Relaxed surfaces of Sc2N4Hf3C (Cmcm)

Miller indices refer to the conventional cell with roughly a = 4.5 Å, b = 22.6 Å, c = 4.5 Å. A slab's termination, or an adsorbate's site, needn't be the most stable one. Unless it was free, the lattice is the bulk crystal's, which may come from another functional.

A (010) slab (2 C, 6 Hf, 8 N and 4 Sc atoms), relaxed in r2SCAN:
20
Lattice="4.5369 0 0 0 4.5357 0 0 0 24.1951" pbc="T T F"
N 0 1.134 7.592
Sc 2.268 1.134 7.588
Sc 0 3.402 7.595
N 2.268 3.402 7.593
Hf 0 1.134 9.797
C 2.268 1.134 9.804
N 0 3.402 9.781
Hf 2.268 3.402 9.797
N 0 1.134 12.097
Hf 2.268 1.134 12.08
Hf 0 3.402 12.115
N 2.268 3.402 12.098
Hf 0 1.134 14.398
N 2.268 1.134 14.414
C 0 3.402 14.391
Hf 2.268 3.402 14.398
N 0 1.134 16.602
Sc 2.268 1.134 16.6
Sc 0 3.402 16.608
N 2.268 3.402 16.603

A (010) slab with H added as an adsorbate (4 C, 1 H, 12 Hf, 16 N and 8 Sc atoms), relaxed in r2SCAN with the first 24 atoms held:
41
Lattice="4.5369 4.5357 0 -4.5369 4.5357 0 0 0 24.1951" pbc="T T F"
N 0 1.134 6.342
N -2.268 3.402 6.343
Sc 0 3.402 6.345
N 2.268 3.402 6.343
Sc -2.268 5.67 6.338
N 0 5.67 6.342
Sc 2.268 5.67 6.338
Sc 0 7.938 6.345
Hf 0 1.134 8.547
Hf -2.268 3.402 8.547
N 0 3.402 8.531
Hf 2.268 3.402 8.547
Hf 0 5.67 8.547
N 0 7.938 8.531
C -2.268 5.67 8.554
C 2.268 5.67 8.554
N 0 1.134 10.847
N -2.268 3.402 10.848
N 2.268 3.402 10.848
Hf -2.268 5.67 10.83
N 0 5.67 10.847
Hf 2.268 5.67 10.83
Hf 0 3.402 10.865
Hf 0 7.938 10.865
C 0 3.402 13.145
N -2.268 5.67 13.128
C 0 7.938 13.145
Hf 0.018 1.134 13.19
Hf -2.268 3.42 13.19
Hf 2.268 3.384 13.19
Hf -0.018 5.67 13.19
N 2.268 5.67 13.162
N -0.025 1.134 15.324
N -2.268 3.377 15.324
N 2.268 3.426 15.324
N 0.025 5.67 15.324
Sc 0 3.402 15.411
Sc 2.268 5.67 15.378
Sc 0 7.938 15.411
Sc -2.268 5.67 15.642
H -2.268 5.67 17.516

A (010) slab with H added as an adsorbate (4 C, 1 H, 12 Hf, 16 N and 8 Sc atoms), relaxed in r2SCAN with the first 24 atoms held:
41
Lattice="4.5369 4.5357 0 -4.5369 4.5357 0 0 0 24.1951" pbc="T T F"
N 0 1.134 6.342
N -2.268 3.402 6.343
Sc 0 3.402 6.345
N 2.268 3.402 6.343
Sc -2.268 5.67 6.338
N 0 5.67 6.342
Sc 2.268 5.67 6.338
Sc 0 7.938 6.345
Hf 0 1.134 8.547
Hf -2.268 3.402 8.547
N 0 3.402 8.531
Hf 2.268 3.402 8.547
Hf 0 5.67 8.547
N 0 7.938 8.531
C -2.268 5.67 8.554
C 2.268 5.67 8.554
N 0 1.134 10.847
N -2.268 3.402 10.848
N 2.268 3.402 10.848
Hf -2.268 5.67 10.83
N 0 5.67 10.847
Hf 2.268 5.67 10.83
Hf 0 3.402 10.865
Hf 0 7.938 10.865
C 0.008 7.93 13.124
Hf 0.012 1.139 13.173
Hf -2.258 3.418 13.206
C 0.001 3.4 13.151
Hf 2.263 3.389 13.173
N -2.27 5.671 13.181
Hf -0.017 5.659 13.206
N 2.261 5.677 13.159
N -0.066 1.084 15.266
N 2.319 3.467 15.266
N -2.261 3.406 15.367
N -0.004 5.663 15.367
Sc 2.275 5.663 15.36
Sc -0.009 7.946 15.371
Sc 0.054 3.347 15.516
Sc -2.313 5.714 15.571
H 1.275 2.128 17.095
